Relaxed point defects in Th2AgZn3 (Pmm2)

Each is one defect in a periodic cell, named by the atoms that it adds and removes. Nearby atoms may have rearranged, and its site needn't be the most stable one. Unless it was free, the lattice is the bulk crystal's, which may come from another functional.

One Zn vacancy (Ag8Th16Zn23), relaxed in r2SCAN+rVV10:
47
Lattice="-6.9856 0 7.9904 6.9856 -9.21 0 13.9713 -18.4201 15.9808" pbc="T T T"
Zn 1.746 -2.351 1.265
Zn 5.06 -9.21 2.59
Zn 1.746 -4.631 2.579
Th 3.503 -6.895 3.92
Th 0.045 -2.269 3.875
Ag 5.22 -9.21 5.292
Ag 1.746 -4.596 5.275
Zn 1.746 -6.901 6.641
Zn 12.215 -16.128 6.655
Zn 5.229 -11.502 6.655
Zn 8.732 -11.523 6.654
Th -0.012 -4.595 7.98
Th 0.057 -9.21 8.068
Th 3.436 -9.21 8.068
Zn 12.208 -16.122 9.275
Zn 5.222 -11.508 9.275
Zn -1.73 -6.912 9.275
Zn 1.746 -6.859 9.256
Zn 12.404 -18.42 10.58
Zn 5.239 -13.815 10.581
Zn 8.732 -13.789 10.57
Th 10.434 -16.151 11.865
Th 3.448 -11.479 11.865
Th 6.976 -11.526 11.911
Th 0.045 -6.941 11.865
Ag 12.244 -18.42 13.282
Ag 5.239 -13.815 13.265
Ag 8.732 -13.824 13.266
Ag 1.746 -9.21 13.268
Zn 12.235 -20.712 14.645
Zn 15.718 -20.729 14.631
Zn 8.732 -16.107 14.644
Th 10.475 -18.42 15.949
Th 0.003 -9.21 15.949
Th 3.505 -13.806 15.97
Th 6.973 -13.825 15.97
Zn 12.242 -20.718 17.265
Zn 8.732 -16.124 17.267
Zn 1.746 -11.506 17.267
Zn 12.225 -23.025 18.572
Zn 8.732 -18.42 18.569
Th 10.488 -20.736 19.901
Th 6.976 -16.105 19.901
Ag 12.225 -23.025 21.256
Ag 8.732 -18.42 21.286
Zn 12.235 -25.338 22.635
Th 10.491 -23.035 23.96
